Relaxed surfaces of PdAg6 (R-3m)

Miller indices refer to the conventional cell with roughly a = 4.6 Å, c = 19.8 Å. A slab's termination, or an adsorbate's site, needn't be the most stable one. Unless it was free, the lattice is the bulk crystal's, which may come from another functional.

A (10-17) slab with H added as an adsorbate (Ag48HPd8), relaxed in r2SCAN with the first 28 atoms held:
57
Lattice="9.1613 0 0 -2.2903 11.3401 0 0 0 21.3149" pbc="T T F"
Ag 0 3.191 5.945
Ag 4.581 3.191 5.945
Ag 0 6.547 5.942
Ag 4.581 6.547 5.942
Ag 2.29 11.317 5.946
Ag 6.871 11.317 5.946
Ag 2.29 1.572 6.049
Ag 6.871 1.572 6.049
Ag 2.29 4.848 5.977
Ag 6.871 4.848 5.977
Ag 2.29 8.189 5.967
Ag 6.871 8.189 5.967
Pd 0 9.774 6.135
Pd 4.581 9.774 6.135
Pd 0 1.615 8.227
Pd 4.581 1.615 8.227
Ag 0 4.83 8.188
Ag 4.581 4.83 8.188
Ag 2.29 3.232 8.315
Ag 6.871 3.232 8.315
Ag 2.29 6.466 8.252
Ag 6.871 6.466 8.252
Ag 0 8.111 8.262
Ag 4.581 8.111 8.262
Ag 2.29 9.769 8.261
Ag 6.871 9.769 8.261
Ag 2.29 0.05 8.355
Ag 6.871 0.05 8.355
Ag -0.222 3.238 10.497
Ag 4.353 3.278 10.52
Ag 4.345 6.419 10.466
Ag -0.223 6.464 10.505
Ag 6.62 8.06 10.544
Ag -0.249 9.71 10.536
Ag 4.346 0.009 10.567
Ag 8.931 0.042 10.581
Ag 6.615 1.666 10.6
Pd 2.043 4.874 10.563
Pd 6.662 4.875 10.588
Ag 2.072 8.076 10.555
Ag 4.359 9.73 10.585
Ag 2.071 1.644 10.651
Pd 4.617 8.015 12.678
Ag 4.601 1.621 12.842
Ag 0.045 4.874 12.773
Ag 4.663 4.939 12.801
Ag 2.323 6.479 12.838
Pd 0.07 8.122 12.753
Ag 6.944 0.012 12.872
Ag 0.081 1.673 12.859
Ag 2.373 3.323 12.86
Ag 6.91 3.263 12.86
Ag 6.956 6.514 12.855
Ag 6.871 9.631 12.883
Ag 2.398 9.666 12.867
Ag 0.05 11.246 12.905
H -0.441 9.434 13.689

A (10-17) slab with H added as an adsorbate (Ag48HPd8), relaxed in r2SCAN with the first 28 atoms held:
57
Lattice="9.1613 0 0 -2.2903 11.3401 0 0 0 21.3149" pbc="T T F"
Ag 0 3.191 5.945
Ag 4.581 3.191 5.945
Ag 0 6.547 5.942
Ag 4.581 6.547 5.942
Ag 2.29 11.317 5.946
Ag 6.871 11.317 5.946
Ag 2.29 1.572 6.049
Ag 6.871 1.572 6.049
Ag 2.29 4.848 5.977
Ag 6.871 4.848 5.977
Ag 2.29 8.189 5.967
Ag 6.871 8.189 5.967
Pd 0 9.774 6.135
Pd 4.581 9.774 6.135
Pd 0 1.615 8.227
Pd 4.581 1.615 8.227
Ag 0 4.83 8.188
Ag 4.581 4.83 8.188
Ag 2.29 3.232 8.315
Ag 6.871 3.232 8.315
Ag 2.29 6.466 8.252
Ag 6.871 6.466 8.252
Ag 0 8.111 8.262
Ag 4.581 8.111 8.262
Ag 2.29 9.769 8.261
Ag 6.871 9.769 8.261
Ag 2.29 0.05 8.355
Ag 6.871 0.05 8.355
Ag -0.248 3.26 10.509
Ag 4.351 3.256 10.518
Ag -0.234 6.449 10.478
Ag 4.335 6.43 10.474
Ag 6.61 8.063 10.54
Ag 4.33 0.035 10.568
Ag 8.934 0.014 10.593
Ag 2.034 1.67 10.612
Ag 6.623 1.651 10.61
Pd 2.045 4.865 10.57
Pd 6.638 4.887 10.588
Ag 2.054 8.063 10.565
Ag -0.238 9.703 10.56
Ag 4.335 9.73 10.561
Pd 0.081 8.06 12.748
Pd 4.619 8.054 12.674
Ag 0.085 4.892 12.783
Ag 4.676 4.916 12.788
Ag 2.368 9.674 12.843
Ag 4.661 1.626 12.868
Ag 0.078 1.652 12.86
Ag 2.388 3.295 12.857
Ag 6.947 3.287 12.853
Ag 2.37 6.483 12.853
Ag 6.953 6.501 12.882
Ag 6.937 9.645 12.887
Ag 0.073 11.311 12.859
Ag 4.677 11.302 12.872
H -1.268 8.048 13.76

A (10-17) slab with CO added as an adsorbate (Ag48COPd8), relaxed in r2SCAN with the first 28 atoms held:
58
Lattice="9.1613 0 0 -2.2903 11.3401 0 0 0 21.3149" pbc="T T F"
Ag 0 3.191 5.945
Ag 4.581 3.191 5.945
Ag 0 6.547 5.942
Ag 4.581 6.547 5.942
Ag 2.29 11.317 5.946
Ag 6.871 11.317 5.946
Ag 2.29 1.572 6.049
Ag 6.871 1.572 6.049
Ag 2.29 4.848 5.977
Ag 6.871 4.848 5.977
Ag 2.29 8.189 5.967
Ag 6.871 8.189 5.967
Pd 0 9.774 6.135
Pd 4.581 9.774 6.135
Pd 0 1.615 8.227
Pd 4.581 1.615 8.227
Ag 0 4.83 8.188
Ag 4.581 4.83 8.188
Ag 2.29 3.232 8.315
Ag 6.871 3.232 8.315
Ag 2.29 6.466 8.252
Ag 6.871 6.466 8.252
Ag 0 8.111 8.262
Ag 4.581 8.111 8.262
Ag 2.29 9.769 8.261
Ag 6.871 9.769 8.261
Ag 2.29 0.05 8.355
Ag 6.871 0.05 8.355
Ag 4.241 3.239 10.509
Ag -0.32 3.272 10.503
Ag -0.336 6.419 10.483
Ag 4.253 6.49 10.503
Ag 6.56 8.073 10.534
Ag 4.272 0.039 10.562
Ag 8.804 0.015 10.576
Ag 1.928 1.645 10.608
Ag 6.535 1.677 10.589
Pd 1.973 4.882 10.554
Pd 6.502 4.865 10.574
Ag 1.937 8.054 10.571
Ag -0.328 9.741 10.558
Ag 4.229 9.661 10.592
Pd -0.646 8.072 12.671
Ag 6.216 0.008 12.844
Ag 8.505 1.664 12.844
Ag 1.618 3.305 12.838
Ag -0.704 4.876 12.788
Ag 3.916 4.887 12.761
Ag 1.587 6.447 12.844
Ag 6.218 6.502 12.831
Ag 1.615 9.71 12.832
Ag 6.213 9.653 12.837
Ag 3.888 1.625 12.86
Ag 6.178 3.258 12.855
Pd 3.887 8.051 12.866
Ag -0.691 11.303 12.878
C 3.923 7.988 14.756
O 3.936 7.969 15.898

A (10-17) slab with H added as an adsorbate (Ag48HPd8), relaxed in r2SCAN with the first 28 atoms held:
57
Lattice="9.1613 0 0 -2.2903 11.3401 0 0 0 21.3149" pbc="T T F"
Ag 0 3.191 5.945
Ag 4.581 3.191 5.945
Ag 0 6.547 5.942
Ag 4.581 6.547 5.942
Ag 2.29 11.317 5.946
Ag 6.871 11.317 5.946
Ag 2.29 1.572 6.049
Ag 6.871 1.572 6.049
Ag 2.29 4.848 5.977
Ag 6.871 4.848 5.977
Ag 2.29 8.189 5.967
Ag 6.871 8.189 5.967
Pd 0 9.774 6.135
Pd 4.581 9.774 6.135
Pd 0 1.615 8.227
Pd 4.581 1.615 8.227
Ag 0 4.83 8.188
Ag 4.581 4.83 8.188
Ag 2.29 3.232 8.315
Ag 6.871 3.232 8.315
Ag 2.29 6.466 8.252
Ag 6.871 6.466 8.252
Ag 0 8.111 8.262
Ag 4.581 8.111 8.262
Ag 2.29 9.769 8.261
Ag 6.871 9.769 8.261
Ag 2.29 0.05 8.355
Ag 6.871 0.05 8.355
Ag -0.365 3.264 10.524
Ag 4.248 3.26 10.498
Ag -0.331 6.434 10.472
Ag 4.225 6.448 10.509
Ag 1.937 8.077 10.54
Ag 6.519 8.054 10.543
Ag 4.242 9.722 10.545
Ag 4.213 0.019 10.576
Ag 8.817 0.034 10.566
Ag 6.491 1.63 10.632
Ag 1.922 1.68 10.601
Pd 1.938 4.861 10.567
Pd 6.51 4.888 10.56
Ag -0.359 9.712 10.584
Pd -0.716 8.017 12.69
Ag 3.886 1.674 12.834
Ag 6.176 3.301 12.842
Ag -0.716 4.94 12.792
Ag 3.857 4.877 12.785
Ag 1.598 6.499 12.832
Ag 6.133 6.49 12.844
Pd 3.885 8.113 12.75
Ag 6.209 9.661 12.839
Ag 8.438 1.624 12.852
Ag 1.55 3.288 12.856
Ag 1.532 9.625 12.895
Ag -0.694 11.334 12.862
Ag 3.867 11.268 12.905
H 3.391 9.455 13.655

A (10-17) slab with H added as an adsorbate (Ag48HPd8), relaxed in r2SCAN with the first 28 atoms held:
57
Lattice="9.1613 0 0 -2.2903 11.3401 0 0 0 21.3149" pbc="T T F"
Ag 0 3.191 5.945
Ag 4.581 3.191 5.945
Ag 0 6.547 5.942
Ag 4.581 6.547 5.942
Ag 2.29 11.317 5.946
Ag 6.871 11.317 5.946
Ag 2.29 1.572 6.049
Ag 6.871 1.572 6.049
Ag 2.29 4.848 5.977
Ag 6.871 4.848 5.977
Ag 2.29 8.189 5.967
Ag 6.871 8.189 5.967
Pd 0 9.774 6.135
Pd 4.581 9.774 6.135
Pd 0 1.615 8.227
Pd 4.581 1.615 8.227
Ag 0 4.83 8.188
Ag 4.581 4.83 8.188
Ag 2.29 3.232 8.315
Ag 6.871 3.232 8.315
Ag 2.29 6.466 8.252
Ag 6.871 6.466 8.252
Ag 0 8.111 8.262
Ag 4.581 8.111 8.262
Ag 2.29 9.769 8.261
Ag 6.871 9.769 8.261
Ag 2.29 0.05 8.355
Ag 6.871 0.05 8.355
Ag -0.343 3.266 10.511
Ag 4.238 3.255 10.521
Ag -0.335 6.437 10.48
Ag 4.248 6.447 10.481
Ag 6.531 8.071 10.535
Ag 4.241 0.038 10.567
Ag 8.817 0.013 10.583
Ag 1.923 1.658 10.609
Ag 6.516 1.661 10.606
Pd 1.939 4.87 10.563
Pd 6.514 4.873 10.571
Ag 1.94 8.059 10.556
Ag -0.33 9.721 10.556
Ag 4.235 9.712 10.571
Pd 3.869 8.048 12.7
Pd -0.684 8.07 12.727
Ag 8.481 1.646 12.849
Ag 1.61 3.296 12.85
Ag -0.693 4.89 12.786
Ag 3.895 4.922 12.78
Ag 1.593 6.488 12.85
Ag 1.616 9.668 12.838
Ag 3.898 1.631 12.86
Ag 6.172 3.293 12.85
Ag 6.186 6.501 12.872
Ag 6.176 9.649 12.883
Ag -0.684 11.308 12.869
Ag 3.908 11.307 12.866
H 7.147 8.063 13.757
